Relaxed point defects in SbTaO5 (P21/c)

Each is one defect in a periodic cell, named by the atoms that it adds and removes. Nearby atoms may have rearranged, and its site needn't be the most stable one. Unless it was free, the lattice is the bulk crystal's, which may come from another functional.

Sb in place of one O atom (O79Sb17Ta16, charge +3), loosely relaxed in r2SCAN:
112
Lattice="-2.6636 0 10.6343 -1.3318 -9.6698 5.3171 11.4737 0 5.3406" pbc="T T T"
O 4.021 -0.922 2.489
O 1.166 -1.613 2.931
Sb 0.386 -4.936 3.849
Sb 0.463 -0.063 3.85
O 2.133 -4.106 3.951
Ta 3.941 -0.025 4.104
O -0.549 -8.093 4.731
O -0.576 -3.249 4.689
O 5.847 -0.883 4.663
O 3.308 -1.503 5.159
O 6.943 -3.37 5.541
O 0.527 -5.654 5.626
O 0.502 -0.827 5.602
O 4.186 -3.918 5.969
O 10.707 -1.542 5.968
Ta 5.83 -4.612 6.449
Sb -0.233 -2.375 6.501
Sb -0.184 -7.184 6.569
Ta 6.214 -0.084 6.574
O 1.555 -8.01 6.694
Ta 3.281 -7.254 6.737
O 1.503 -3.173 6.693
O 7.977 -0.73 6.653
Ta 3.16 -2.303 6.839
O -1.208 -8.825 7.343
O 5.181 -6.35 7.309
O -1.233 -3.989 7.343
O 5.159 -1.593 7.299
O 8.965 -3.078 7.716
O 2.699 -5.764 7.831
O 2.603 -0.807 7.818
O 6.215 -3.964 8.156
O -0.199 -1.597 8.245
O -0.153 -6.421 8.305
O 3.653 -3.253 8.637
O 3.755 -8.133 8.674
O 10.063 -0.798 8.667
O 10.042 -5.705 8.827
O 7.322 -6.564 9.153
Sb -0.911 -4.86 9.178
Ta 5.57 -2.421 9.176
Sb -0.888 -0.055 9.182
O 0.888 -8.935 9.316
Ta 5.383 -7.227 9.325
O 0.847 -4.055 9.309
Ta 2.572 -4.771 9.413
O 7.277 -1.657 9.35
Sb 9.038 -2.463 9.483
Sb 9.115 -7.253 9.643
O 4.528 -0.829 9.935
O -1.85 -8.129 9.963
O 4.518 -5.661 9.972
O -1.896 -3.213 9.98
O 8.318 -8.824 10.408
O 2.01 -6.341 10.44
O 8.325 -4.03 10.385
O 2.024 -1.469 10.481
O 5.548 -8.187 10.841
O 5.487 -3.271 10.832
O -0.809 -5.615 10.916
O -0.839 -0.822 10.917
O 3.03 -8.826 11.313
O 2.99 -3.975 11.31
O 9.384 -1.592 11.305
O 9.381 -6.411 11.427
Sb -1.549 -7.185 11.784
Sb -1.594 -2.378 11.824
Ta 4.836 -0.209 11.778
O 0.18 -8.028 11.947
O 6.627 -5.553 11.95
Ta 4.888 -4.785 11.871
Ta 1.926 -7.329 12
O 0.17 -3.172 11.966
O 6.643 -0.704 11.992
Ta 1.899 -2.462 12.056
Sb 8.397 -9.609 12.161
Sb 8.365 -4.733 12.158
O 3.841 -6.381 12.582
O -2.586 -8.84 12.678
O -2.624 -3.999 12.655
O 3.847 -1.574 12.661
O 7.644 -8.052 13.045
O 1.302 -5.775 13.049
O 7.672 -3.129 12.977
O 4.838 -8.757 13.463
O -1.519 -6.461 13.55
O 4.839 -3.924 13.502
O 2.332 -8.073 13.973
O 8.704 -5.631 13.966
O 2.311 -3.295 13.982
O 8.688 -0.764 13.964
Ta 4.196 -7.17 14.356
Ta 1.199 -4.824 14.595
Ta 4.228 -2.397 14.551
O 5.927 -1.597 14.591
O -0.494 -8.879 14.664
O 5.952 -6.53 14.706
Sb 7.698 -2.395 14.741
Ta 1.248 -9.556 14.784
Sb 7.75 -7.315 14.791
O 3.187 -5.679 15.313
O 7.011 -3.932 15.591
O 6.966 -8.845 15.724
O 0.686 -6.32 15.778
O 4.235 -8.192 16.079
O 1.71 -8.809 16.648
O 8.135 -6.511 16.558
Sb 7.109 -9.662 17.419
Sb 6.938 -4.666 17.38
Sb 4.729 -7.01 17.631
O 6.338 -8.026 18.391
O 3.668 -8.521 18.536

Sb in place of one O atom (O79Sb17Ta16, charge +5), loosely relaxed in r2SCAN:
112
Lattice="-2.6636 0 10.6343 -1.3318 -9.6698 5.3171 11.4737 0 5.3406" pbc="T T T"
O 4.019 -0.9 2.479
O 1.159 -1.631 2.941
Sb 0.442 -4.926 3.876
O 2.157 -4.082 3.949
Sb 0.448 -0.079 3.855
Ta 3.934 -0.003 4.096
O -0.55 -8.086 4.722
O -0.584 -3.283 4.671
O 5.844 -0.85 4.65
O 3.292 -1.462 5.153
O 6.95 -3.306 5.546
O 0.499 -5.663 5.629
O 0.458 -0.825 5.606
O 4.151 -3.866 5.955
O 10.687 -1.611 6.004
Ta 5.806 -4.5 6.433
Sb -0.259 -2.391 6.503
Sb -0.195 -7.212 6.569
Ta 6.201 -0.064 6.581
O 1.565 -7.997 6.683
Ta 3.278 -7.245 6.72
O 1.485 -3.165 6.674
O 7.953 -0.768 6.667
Ta 3.129 -2.261 6.833
O 5.423 -6.329 7.244
O 5.141 -1.565 7.287
O -1.239 -8.853 7.359
O -1.255 -4.017 7.35
O 8.891 -3.339 7.704
O 2.831 -5.732 7.812
O 2.585 -0.762 7.808
O 6.168 -3.931 8.167
O -0.201 -1.623 8.249
O -0.15 -6.453 8.302
O 3.786 -8.096 8.65
O 3.633 -3.199 8.642
O 10.036 -0.885 8.648
O 10.046 -5.707 8.677
O 7.37 -6.54 9.117
Sb -0.906 -4.895 9.175
Ta 5.55 -2.384 9.18
Sb -0.891 -0.074 9.162
O 0.861 -8.931 9.305
Ta 5.395 -7.226 9.335
O 0.842 -4.082 9.292
O 7.308 -1.689 9.294
Ta 2.592 -4.748 9.409
Sb 9.027 -2.536 9.454
Sb 9.109 -7.313 9.636
O 4.544 -0.765 9.926
O -1.92 -8.102 10.003
O 4.535 -5.649 9.961
O -1.928 -3.25 10.01
O 8.315 -8.87 10.413
O 2.009 -6.328 10.413
O 8.318 -4.07 10.392
O 2.039 -1.437 10.476
O 5.582 -8.172 10.846
O 5.488 -3.238 10.832
O -0.878 -5.628 10.929
O -0.855 -0.79 10.919
O 3.041 -8.791 11.297
O 2.994 -3.956 11.289
O 9.36 -1.643 11.293
O 9.389 -6.422 11.384
Sb -1.549 -7.214 11.816
Sb -1.561 -2.35 11.819
Ta 4.835 -0.172 11.782
O 0.187 -8.024 11.938
O 6.618 -5.57 11.937
Ta 4.893 -4.756 11.866
O 0.181 -3.164 11.94
Ta 1.931 -7.302 11.981
Ta 1.911 -2.432 12.044
O 6.63 -0.723 11.972
Sb 8.427 -0.045 12.112
Sb 8.359 -9.639 12.169
Sb 8.351 -4.765 12.168
O 3.833 -6.35 12.575
O -2.593 -8.847 12.669
O -2.575 -4.009 12.677
O 3.854 -1.543 12.656
O 1.298 -5.749 13.028
O 7.638 -8.075 13.053
O 7.638 -3.203 13.059
O 4.828 -8.732 13.47
O 4.837 -3.906 13.501
O -1.52 -6.471 13.571
O 2.332 -8.032 13.976
O 8.699 -5.669 13.979
O 2.323 -3.267 13.97
O 8.691 -0.814 13.974
Ta 4.179 -7.131 14.346
Ta 4.219 -2.368 14.539
Ta 1.228 -4.807 14.578
O 5.959 -1.645 14.637
O -0.511 -8.872 14.66
O 5.947 -6.501 14.689
Ta 1.245 -9.518 14.774
Sb 7.705 -7.319 14.789
Sb 7.686 -2.477 14.816
O 3.208 -5.616 15.316
O 6.96 -4.077 15.697
O 6.953 -8.827 15.761
O 0.712 -6.296 15.772
O 4.264 -8.094 16.124
O 1.726 -8.774 16.645
O 8.033 -6.45 16.64
Sb 7.137 -4.782 17.45
Sb 4.772 -6.981 17.668
O 6.353 -8.068 18.409
O 3.707 -8.516 18.556

Sb in place of one O atom (O79Sb17Ta16, charge +7), loosely relaxed in r2SCAN:
112
Lattice="-2.6636 0 10.6343 -1.3318 -9.6698 5.3171 11.4737 0 5.3406" pbc="T T T"
O 4.019 -0.806 2.512
O 1.198 -1.632 2.955
Sb 0.395 -4.948 3.886
Sb 0.453 -0.105 3.862
O 2.15 -4.107 4.077
Ta 3.885 -0.066 4.258
O 5.852 -0.859 4.648
O -0.554 -3.292 4.703
O 3.354 -1.644 5.135
O 0.521 -5.722 5.628
O 6.888 -3.265 5.588
O 0.523 -0.845 5.612
O 4.377 -4.109 6.008
O 10.72 -1.594 5.989
Sb -0.383 -7.197 6.514
Sb -0.23 -2.368 6.528
Ta 6.245 -0.142 6.486
Ta 6.385 -4.768 6.552
O 7.98 -0.784 6.621
O 1.51 -3.226 6.689
O 1.33 -8.086 6.769
Ta 3.256 -2.592 6.775
Ta 2.874 -7.2 7.162
O 5.235 -6.588 7.211
O 5.219 -1.67 7.283
O -1.251 -8.863 7.363
O -1.236 -3.993 7.351
O 8.978 -3.29 7.722
O 2.646 -0.96 7.671
O 2.514 -5.645 7.971
O -0.19 -6.439 8.259
O 6.193 -4.17 8.297
O -0.126 -1.582 8.265
O 10.039 -5.731 8.629
O 10.06 -0.863 8.644
O 3.705 -8.087 8.698
O 3.661 -3.306 8.664
Ta 5.655 -2.53 9.078
O 7.216 -6.631 9.205
Sb -0.919 -4.902 9.178
O 7.325 -1.728 9.238
Sb -0.948 -0.075 9.19
Ta 2.432 -0.19 9.3
O 0.869 -8.953 9.4
Sb 8.996 -7.36 9.44
Ta 5.398 -7.037 9.353
O 0.788 -4.004 9.392
Sb 9.094 -2.506 9.46
Ta 2.507 -4.6 9.648
O 4.526 -0.937 9.783
O -1.809 -8.121 10.04
O -1.89 -3.264 10.016
O 4.492 -5.567 10.06
O 8.287 -8.886 10.387
O 8.303 -4.019 10.373
O 2.021 -1.626 10.445
O 2.006 -6.272 10.555
O 5.49 -8.203 10.749
O -0.797 -5.65 10.929
O 5.46 -3.116 10.902
O -0.815 -0.849 10.927
O 9.309 -6.416 11.268
O 9.394 -1.583 11.287
O 3.003 -8.833 11.388
O 2.978 -3.926 11.443
Ta 4.948 -0.439 11.512
Sb -1.582 -2.374 11.841
Sb -1.507 -7.184 11.874
O 6.616 -5.522 11.916
Ta 4.945 -4.668 11.906
O 6.694 -0.775 11.901
O 0.243 -7.994 12.039
Sb 8.394 -9.634 12.134
Ta 1.959 -7.26 12.103
Sb 8.384 -4.751 12.127
O 0.184 -3.174 12.061
Ta 1.844 -2.357 12.192
O -2.557 -8.814 12.68
O 3.967 -6.417 12.664
O -2.543 -4.029 12.687
O 3.91 -1.505 12.696
O 7.623 -3.23 13.048
O 7.68 -8.082 13.051
O 1.422 -5.812 13.307
O 4.97 -8.871 13.48
O -1.445 -6.447 13.624
O 4.824 -3.933 13.6
O 8.744 -5.668 13.946
O 8.722 -0.852 13.937
O 2.305 -3.216 14.015
O 2.274 -8.164 14.163
Ta 4.649 -7.245 14.242
O 6.215 -6.402 14.575
Ta 4.304 -2.349 14.556
O 6.009 -1.627 14.624
O -0.519 -8.947 14.662
Ta 1.239 -4.643 14.734
Sb 7.901 -7.349 14.796
Sb 7.749 -2.486 14.797
O -3.285 -8.109 15.322
O 3.304 -5.786 15.304
O 6.978 -8.814 15.683
O 6.997 -4.018 15.704
Sb 2.405 -7.355 15.982
O 0.69 -6.479 15.973
O 4.15 -8.21 16.076
O 8.12 -6.443 16.627
O 1.703 -8.993 16.688
O 5.37 -5.627 17.234
Sb 7.115 -9.596 17.422
Sb 7.117 -4.801 17.436
O 6.22 -8.15 18.343

Sb in place of one O atom (O79Sb17Ta16, charge +4, atomic moments summing to 0.9 μB), loosely relaxed in r2SCAN:
112
Lattice="-2.6636 0 10.6343 -1.3318 -9.6698 5.3171 11.4737 0 5.3406" pbc="T T T"
O 4.019 -0.912 2.483
O 1.164 -1.62 2.935
Sb 0.42 -4.93 3.866
Sb 0.454 -0.072 3.854
O 2.147 -4.092 3.952
Ta 3.938 -0.009 4.096
O -0.548 -8.085 4.726
O -0.578 -3.267 4.681
O 5.844 -0.87 4.658
O 3.3 -1.478 5.154
O 6.948 -3.339 5.547
O 0.513 -5.66 5.63
O 0.479 -0.825 5.605
O 4.166 -3.889 5.961
O 10.696 -1.577 5.988
Ta 5.808 -4.546 6.444
Sb -0.249 -2.382 6.502
Sb -0.185 -7.202 6.569
Ta 6.207 -0.076 6.576
O 1.566 -8.002 6.689
Ta 3.286 -7.246 6.731
O 1.492 -3.168 6.682
O 7.966 -0.752 6.662
Ta 3.145 -2.282 6.83
O 5.292 -6.346 7.273
O -1.244 -4.002 7.347
O 5.148 -1.578 7.294
O -1.225 -8.838 7.352
O 8.925 -3.224 7.714
O 2.765 -5.745 7.82
O 2.592 -0.785 7.811
O 6.186 -3.951 8.164
O -0.2 -1.608 8.247
O -0.151 -6.439 8.303
O 3.642 -3.222 8.64
O 3.769 -8.116 8.663
O 10.048 -5.701 8.741
O 10.047 -0.845 8.656
O 7.34 -6.55 9.136
Sb -0.906 -4.877 9.174
Ta 5.555 -2.4 9.182
Sb -0.893 -0.061 9.169
O 0.872 -8.931 9.31
Ta 5.392 -7.228 9.328
O 0.845 -4.068 9.299
O 7.293 -1.675 9.319
Ta 2.584 -4.759 9.41
Sb 9.033 -2.501 9.469
Sb 9.113 -7.282 9.626
O 4.535 -0.795 9.93
O -1.888 -8.116 9.986
O 4.526 -5.656 9.965
O -1.911 -3.232 9.996
O 8.318 -8.843 10.411
O 2.008 -6.334 10.424
O 8.322 -4.052 10.391
O 2.032 -1.453 10.477
O 5.566 -8.182 10.842
O 5.487 -3.255 10.833
O -0.843 -5.622 10.921
O -0.847 -0.8 10.917
O 3.037 -8.808 11.305
O 2.993 -3.965 11.3
O 9.369 -1.616 11.299
O 9.387 -6.414 11.397
Sb -1.549 -7.198 11.803
Sb -1.573 -2.358 11.819
Ta 4.833 -0.189 11.786
O 0.183 -8.025 11.941
O 6.623 -5.564 11.943
Ta 4.889 -4.772 11.868
Ta 1.928 -7.315 11.988
O 0.177 -3.166 11.952
Ta 1.907 -2.445 12.049
O 6.635 -0.715 11.979
Sb 8.429 -0.015 12.113
Sb 8.377 -9.623 12.165
Sb 8.36 -4.749 12.165
O 3.834 -6.365 12.576
O -2.59 -8.842 12.671
O -2.588 -4 12.667
O 3.849 -1.561 12.659
O 1.3 -5.761 13.039
O 7.652 -3.17 13.023
O 7.64 -8.063 13.051
O 4.834 -8.744 13.465
O 4.839 -3.918 13.503
O -1.515 -6.464 13.562
O 2.33 -8.053 13.973
O 8.703 -5.653 13.971
O 2.32 -3.283 13.976
O 8.689 -0.792 13.97
Ta 4.184 -7.155 14.349
Ta 4.222 -2.384 14.545
Ta 1.214 -4.815 14.588
O 5.945 -1.626 14.618
O -0.504 -8.876 14.661
O 5.946 -6.516 14.705
Ta 1.245 -9.536 14.775
Sb 7.728 -7.314 14.793
Sb 7.696 -2.437 14.783
O 3.196 -5.648 15.317
O 6.992 -4.009 15.644
O 6.956 -8.831 15.746
O 0.701 -6.31 15.774
O 4.237 -8.145 16.096
O 1.717 -8.794 16.646
O 8.086 -6.47 16.599
Sb 7.079 -4.729 17.42
Sb 4.738 -7.006 17.649
O 6.346 -8.049 18.4
O 3.682 -8.528 18.553
